Relaxed structures: Pm-3m TbHg(100) on P63mc ZnO(10-10)

6 cells of TbHg(100) on 5 of ZnO(10-10), with [011] along [0001]; the film is strained by +3.1% and −0.4% in the plane and −1.4% along its normal. The learned potential PET-MAD placed the film on the substrate, for up to three pairs of terminations. DFT then relaxed up to 6 Å on each side of the interface, with the rest of the substrate held and the rest of the film rigid, and the same atoms of each slab alone.

The interface (24 Hg, 80 O, 24 Tb and 80 Zn atoms), relaxed in r2SCAN+rVV10:
208
Lattice="0 5.2019 0 -16.1602 0 0 0 0 48" pbc="T T F"
O -14.547 3.217 6.511
O -11.315 3.217 6.511
O -8.083 3.217 6.511
O -4.851 3.217 6.511
O -1.619 3.217 6.511
Zn -14.551 5.027 6.834
Zn -11.319 5.027 6.834
Zn -8.087 5.027 6.834
Zn -4.855 5.027 6.834
Zn -1.623 5.027 6.834
Zn -12.931 2.608 7.313
Zn -9.699 2.608 7.313
Zn -6.467 2.608 7.313
Zn -3.235 2.608 7.313
Zn -0.003 2.608 7.313
O -12.935 0.644 7.439
O -9.703 0.644 7.439
O -6.471 0.644 7.439
O -3.239 0.644 7.439
O -0.007 0.644 7.439
O -12.929 3.235 9.269
O -9.697 3.235 9.269
O -6.465 3.235 9.269
O -3.233 3.235 9.269
O -0.001 3.235 9.269
Zn -12.93 5.194 9.342
Zn -9.698 5.194 9.342
Zn -6.465 5.194 9.342
Zn -3.233 5.194 9.342
Zn -0.002 5.194 9.342
O -14.545 0.644 10.218
O -11.313 0.644 10.218
O -8.081 0.644 10.218
O -4.849 0.644 10.218
O -1.617 0.644 10.218
Zn -14.545 2.624 10.186
Zn -11.313 2.624 10.186
Zn -8.081 2.624 10.186
Zn -4.849 2.624 10.186
Zn -1.617 2.624 10.186
Zn -14.544 0.002 12.072
Zn -11.312 0.002 12.072
Zn -8.08 0.002 12.072
Zn -4.848 0.002 12.072
Zn -1.616 0.002 12.072
O -14.544 3.228 12.072
O -11.312 3.228 12.072
O -8.08 3.228 12.072
O -4.848 3.228 12.072
O -1.616 3.228 12.072
O -12.928 0.627 13.005
O -9.696 0.627 13.005
O -6.464 0.627 13.005
O -3.232 0.627 13.005
O 0 0.627 13.005
Zn -12.928 2.603 13.005
Zn -9.696 2.603 13.005
Zn -6.464 2.603 13.005
Zn -3.232 2.603 13.005
Zn 0 2.603 13.005
Zn -12.928 0.002 14.871
Zn -9.696 0.002 14.871
Zn -6.464 0.002 14.871
Zn -3.232 0.002 14.871
Zn 0 0.002 14.871
O -12.928 3.228 14.871
O -9.696 3.228 14.871
O -6.464 3.228 14.871
O -3.232 3.228 14.871
O 0 3.228 14.871
O -14.544 0.627 15.804
O -11.312 0.627 15.804
O -8.08 0.627 15.804
O -4.848 0.627 15.804
O -1.616 0.627 15.804
Zn -14.544 2.603 15.804
Zn -11.312 2.603 15.804
Zn -8.08 2.603 15.804
Zn -4.848 2.603 15.804
Zn -1.616 2.603 15.804
Zn -14.544 0.002 17.67
Zn -11.312 0.002 17.67
Zn -8.08 0.002 17.67
Zn -4.848 0.002 17.67
Zn -1.616 0.002 17.67
O -14.544 3.228 17.67
O -11.312 3.228 17.67
O -8.08 3.228 17.67
O -4.848 3.228 17.67
O -1.616 3.228 17.67
O -12.928 0.627 18.603
O -9.696 0.627 18.603
O -6.464 0.627 18.603
O -3.232 0.627 18.603
O 0 0.627 18.603
Zn -12.928 2.603 18.603
Zn -9.696 2.603 18.603
Zn -6.464 2.603 18.603
Zn -3.232 2.603 18.603
Zn 0 2.603 18.603
Zn -12.928 0.002 20.469
Zn -9.696 0.002 20.469
Zn -6.464 0.002 20.469
Zn -3.232 0.002 20.469
Zn 0 0.002 20.469
O -12.928 3.228 20.469
O -9.696 3.228 20.469
O -6.464 3.228 20.469
O -3.232 3.228 20.469
O 0 3.228 20.469
O -14.544 0.627 21.402
O -11.312 0.627 21.402
O -8.08 0.627 21.402
O -4.848 0.627 21.402
O -1.616 0.627 21.402
Zn -14.544 2.603 21.402
Zn -11.312 2.603 21.402
Zn -8.08 2.603 21.402
Zn -4.848 2.603 21.402
Zn -1.616 2.603 21.402
O -14.544 3.294 23.236
Zn -8.126 5.17 23.238
Zn -4.801 5.17 23.237
Zn -14.544 0.062 23.283
O -11.27 3.205 23.285
O -8.166 3.203 23.259
O -4.761 3.203 23.259
O -1.658 3.205 23.285
Zn -11.286 5.178 23.256
Zn -1.641 5.179 23.256
Zn -6.464 2.625 23.984
O -6.464 0.666 24.084
O -12.888 0.694 24.204
O -0.039 0.694 24.204
Zn -16.144 2.674 24.16
Zn -12.944 2.674 24.16
O -9.687 0.499 24.332
O -3.24 0.499 24.332
Zn -9.711 2.49 24.264
Zn -3.216 2.49 24.264
O -6.463 3.388 25.762
Zn -6.463 0.165 25.905
Zn -12.798 0.15 26.044
Zn -0.129 0.151 26.044
O -16.151 3.376 25.978
O -12.936 3.377 25.978
Zn -9.603 4.914 26.125
Zn -3.323 4.915 26.124
O -9.681 2.932 26.191
O -3.246 2.933 26.191
O -14.544 0.521 27.029
Zn -11.544 2.523 27.062
Zn -1.383 2.523 27.062
Zn -7.805 2.791 27.053
Zn -5.12 2.793 27.053
O -7.992 0.468 27.218
O -4.934 0.467 27.219
Zn -14.544 3.591 27.217
O -11.124 0.327 27.307
O -1.802 0.328 27.306
Tb -9.477 1.481 28.705
Tb -3.45 1.481 28.706
Tb -6.464 4.706 28.778
Tb -14.542 1.454 28.992
Tb -11.879 4.379 29.131
Tb -1.047 4.38 29.13
Hg -9.114 4.161 30.619
Hg -3.811 4.161 30.619
Hg -6.461 1.835 30.784
Hg -11.892 1.699 30.918
Hg -1.032 1.7 30.918
Hg -14.543 4.184 30.924
Tb -9.114 1.626 32.479
Tb -3.81 1.626 32.48
Tb -14.542 1.63 32.619
Tb -11.808 4.255 32.643
Tb -6.462 4.319 32.55
Tb -1.117 4.255 32.643
Hg -11.849 1.653 34.359
Hg -6.462 1.653 34.359
Hg -1.076 1.653 34.359
Hg -14.542 4.254 34.359
Hg -9.156 4.254 34.359
Hg -3.769 4.254 34.359
Tb -14.542 1.653 36.179
Tb -9.156 1.653 36.179
Tb -3.769 1.653 36.179
Tb -11.849 4.254 36.179
Tb -6.462 4.254 36.179
Tb -1.076 4.254 36.179
Hg -11.849 1.657 37.983
Hg -6.463 1.657 37.983
Hg -1.076 1.657 37.983
Hg -14.543 4.258 37.983
Hg -9.156 4.258 37.983
Hg -3.769 4.258 37.983
Tb -14.543 1.647 39.848
Tb -9.156 1.647 39.848
Tb -3.769 1.647 39.848
Tb -11.849 4.247 39.848
Tb -6.463 4.247 39.848
Tb -1.076 4.247 39.848
Hg -11.855 1.645 41.458
Hg -6.469 1.645 41.458
Hg -1.082 1.645 41.458
Hg -14.549 4.246 41.458
Hg -9.162 4.246 41.458
Hg -3.775 4.246 41.458

The strained slab of Pm-3m TbHg(100) alone (24 Hg and 24 Tb atoms), relaxed in r2SCAN+rVV10:
48
Lattice="0 5.2019 0 -16.1602 0 0 0 0 25.6" pbc="T T F"
Tb -14.541 1.607 6.675
Tb -9.154 1.607 6.675
Tb -3.767 1.607 6.675
Tb -11.848 4.208 6.675
Tb -6.461 4.208 6.675
Tb -1.074 4.208 6.675
Hg -11.848 1.607 8.18
Hg -6.461 1.607 8.18
Hg -1.074 1.607 8.18
Hg -14.541 4.208 8.18
Hg -9.154 4.208 8.18
Hg -3.768 4.208 8.18
Tb -14.542 1.607 10.156
Tb -9.155 1.607 10.156
Tb -3.768 1.607 10.156
Tb -11.848 4.207 10.156
Tb -6.462 4.207 10.156
Tb -1.075 4.207 10.156
Hg -11.849 1.606 11.927
Hg -6.462 1.606 11.927
Hg -1.076 1.606 11.927
Hg -14.543 4.207 11.927
Hg -9.156 4.207 11.927
Hg -3.769 4.207 11.927
Tb -14.543 1.606 13.748
Tb -9.156 1.606 13.748
Tb -3.769 1.606 13.748
Tb -11.849 4.207 13.748
Tb -6.462 4.207 13.748
Tb -1.076 4.207 13.748
Hg -11.849 1.611 15.551
Hg -6.463 1.611 15.551
Hg -1.076 1.611 15.551
Hg -14.543 4.212 15.551
Hg -9.156 4.212 15.551
Hg -3.769 4.212 15.551
Tb -14.543 1.6 17.416
Tb -9.156 1.6 17.416
Tb -3.769 1.6 17.416
Tb -11.849 4.201 17.416
Tb -6.463 4.201 17.416
Tb -1.076 4.201 17.416
Hg -11.856 1.599 19.026
Hg -6.469 1.599 19.026
Hg -1.082 1.599 19.026
Hg -14.549 4.199 19.026
Hg -9.162 4.199 19.026
Hg -3.776 4.199 19.026
